Relaxed structures: GaAs0.5625Sb0.4375/In0.5625Al0.3125Ga0.125As on InP(001)

Each layer is strained to the substrate's lattice, and an alloy is one quasirandom cell.

A superlattice of the two layers (Al6As39Ga28In14Sb9), relaxed in r2SCAN:
96
Lattice="8.3226 0 0 0 8.3226 0 0 0 35.1742" pbc="T T T"
Ga 0.038 0.02 0.712
Ga 8.282 4.143 0.824
Ga 4.114 8.311 0.789
Ga 4.199 4.166 0.868
As 2.052 0.013 2.143
As 2.062 4.148 2.16
As 6.262 4.144 2.288
Sb 6.265 8.321 2.278
Ga 2.011 6.239 3.504
Ga 2.069 2.085 3.567
Ga 6.345 6.14 3.714
Ga 6.248 2.161 3.758
As 0.062 2.097 5.041
As 4.095 2.099 5.04
As 0.084 6.224 5.047
Sb 4.11 6.228 5.089
Ga 0.098 0.007 6.408
Ga 0.114 4.155 6.433
Ga 4.055 0.122 6.514
Ga 4.04 4.044 6.543
As 2.042 0.037 7.935
Sb 6.271 0.042 7.941
As 2.04 4.124 7.949
Sb 6.273 4.124 7.952
Ga 2.071 6.232 9.265
Ga 1.985 2.092 9.376
Ga 6.242 6.25 9.461
Ga 6.37 2.077 9.575
As 0.077 2.091 10.95
Sb 4.117 2.091 10.935
Sb 0.058 6.243 10.942
Sb 4.096 6.23 10.934
Ga 0.121 0.113 12.407
Ga 0.043 4.061 12.44
Ga 4.024 0.004 12.48
Ga 4.133 4.155 12.54
As 6.28 4.119 13.828
As 2.056 0.039 13.946
Sb 6.25 0.032 13.86
As 2.053 4.133 13.907
Ga 6.351 6.129 15.242
Ga 1.99 6.227 15.257
Ga 2.092 2.112 15.367
Ga 6.227 2.185 15.366
As 8.308 2.103 16.696
Sb 4.188 6.153 16.719
As 8.313 6.22 16.685
As 4.175 2.192 16.775
In 8.261 0.002 18.26
In 4.213 0.082 18.328
Ga 4.185 4.096 18.327
In 8.296 4.159 18.301
As 2.179 4.155 19.71
As 2.058 8.316 19.781
As 6.141 4.153 19.852
As 6.254 0.008 19.972
In 2.099 2.099 21.295
Ga 6.22 2.114 21.297
In 2.122 6.213 21.317
Al 6.204 6.212 21.286
As 8.224 2.187 22.714
As 8.207 6.132 22.719
As 4.256 2.077 22.797
As 4.284 6.244 22.835
Al 4.213 0.016 24.18
In 8.265 0.008 24.183
Al 4.207 4.143 24.167
Al 8.269 4.15 24.17
As 2.08 4.157 25.445
As 6.236 4.061 25.587
As 2.19 8.319 25.564
As 6.121 0.099 25.708
In 2.121 2.118 27.108
Al 6.207 2.118 27.109
In 2.129 6.198 27.107
In 6.21 6.205 27.104
As 8.211 2.08 28.513
As 4.279 2.194 28.643
As 8.317 6.248 28.613
As 4.185 6.132 28.736
In 4.216 0.023 30.148
In 8.254 0.031 30.149
In 8.25 4.136 30.133
Ga 4.226 4.141 30.166
As 2.169 4.137 31.488
As 2.075 0.014 31.621
As 6.15 4.159 31.746
As 6.232 -0.001 31.834
In 2.114 2.126 33.126
In 2.091 6.188 33.098
Ga 6.21 2.098 33.166
Al 6.222 6.223 33.168
As 8.243 2.118 34.567
As 4.233 6.218 34.629
As 8.242 6.205 34.592
As 4.243 2.098 34.655
